Relaxed surfaces of MgCdI4 (P-3m1)

Miller indices refer to the conventional cell with roughly a = 4.2 Å, c = 13.7 Å. A slab's termination, or an adsorbate's site, needn't be the most stable one. Unless it was free, the lattice is the bulk crystal's, which may come from another functional.

A (0001) slab (1 Cd, 4 I and 1 Mg atoms), relaxed in r2SCAN+rVV10 with the first 2 atoms held:
6
Lattice="4.1999 0 0 -2.1 3.6373 0 0 0 24.6708" pbc="T T F"
I 0 2.425 10.67
I 2.1 1.212 14.175
I 2.1 1.212 7.19
Cd 0 0 8.93
Mg 0 0 15.828
I 0 2.425 17.481

A (10-16) slab (6 Cd, 24 I and 6 Mg atoms), relaxed in r2SCAN+rVV10:
36
Lattice="4.1999 0 0 0 25.818 0 0 0 28.3348" pbc="T T F"
I 0 1.56 7.533
I 2.1 14.143 7.667
I 2.1 23.53 9.038
Cd 2.1 0.617 9.221
I 0 10.494 9.21
Mg 0 13.322 9.332
I 0 20.419 11.037
I 2.1 7.476 11.155
Cd 0 23.424 11.193
Mg 2.1 10.399 11.284
I 0 0.581 11.418
I 2.1 13.308 11.469
I 2.1 17.307 13.032
I 0 4.442 13.08
Mg 0 7.351 13.2
Cd 2.1 20.293 13.162
I 0 10.259 13.318
I 2.1 23.277 13.305
I 2.1 1.408 15.017
I 0 14.209 15.03
Mg 2.1 4.316 15.135
Cd 0 17.192 15.172
I 2.1 7.225 15.255
I 0 20.178 15.303
I 2.1 11.086 16.917
I 0 24.177 16.866
Mg 0 1.268 17.051
Cd 2.1 14.061 17.141
I 0 4.192 17.179
I 2.1 17.066 17.298
Mg 2.1 24.163 19.003
I 2.1 1.173 19.125
Cd 0 11.051 19.114
I 0 13.955 19.296
I 0 23.342 20.668
I 2.1 10.107 20.802

A (01-14) slab (5 Cd, 20 I and 5 Mg atoms), relaxed in r2SCAN+rVV10:
30
Lattice="4.1999 0 0 0 20.0493 0 0 0 25.2477" pbc="T T F"
I 2.1 6.6 7.151
I 2.1 16.738 7.308
I 2.1 2.585 7.58
I 2.1 12.839 7.717
Cd 0 4.516 7.835
Mg 0 14.699 7.932
I 0 9.428 9.647
I 0 19.426 9.757
Cd 2.1 7.377 10.049
Mg 2.1 17.442 10.155
I 0 5.288 10.614
I 0 15.425 10.647
I 2.1 1.995 12.219
I 2.1 12.089 12.215
Mg 0 0 12.624
Cd 0 10.025 12.624
I 2.1 7.961 13.032
I 2.1 18.054 13.029
I 0 4.625 14.601
I 0 14.762 14.634
Mg 2.1 2.607 15.092
Cd 2.1 12.672 15.198
I 0 0.624 15.491
I 0 10.621 15.601
Mg 0 5.35 17.315
Cd 0 15.533 17.413
I 2.1 7.211 17.531
I 2.1 17.465 17.668
I 2.1 3.311 17.94
I 2.1 13.449 18.097

A (10-14) slab (5 Cd, 20 I and 5 Mg atoms), relaxed in r2SCAN+rVV10:
30
Lattice="4.1999 0 0 0 20.0493 0 0 0 28.5845" pbc="T T F"
I 0 2.624 7.354
I 0 12.433 7.541
Cd 2.1 2.047 9.196
Mg 2.1 11.952 9.331
I 2.1 19.214 9.599
I 2.1 9.155 9.765
I 0 2.456 11.358
I 0 12.356 11.433
Cd 0 19.547 11.73
Mg 0 9.472 11.818
I 0 16.575 12.173
I 0 6.581 12.255
I 2.1 9.726 13.843
I 2.1 19.821 13.832
Mg 2.1 6.852 14.292
Cd 2.1 16.877 14.292
I 2.1 3.979 14.742
I 2.1 13.933 14.752
I 0 7.123 16.329
I 0 17.179 16.412
Mg 0 4.233 16.767
Cd 0 14.207 16.854
I 0 1.349 17.152
I 0 11.249 17.227
I 2.1 4.55 18.819
I 2.1 14.54 18.986
Mg 2.1 1.753 19.253
Cd 2.1 11.658 19.388
I 0 1.271 21.044
I 0 11.08 21.231
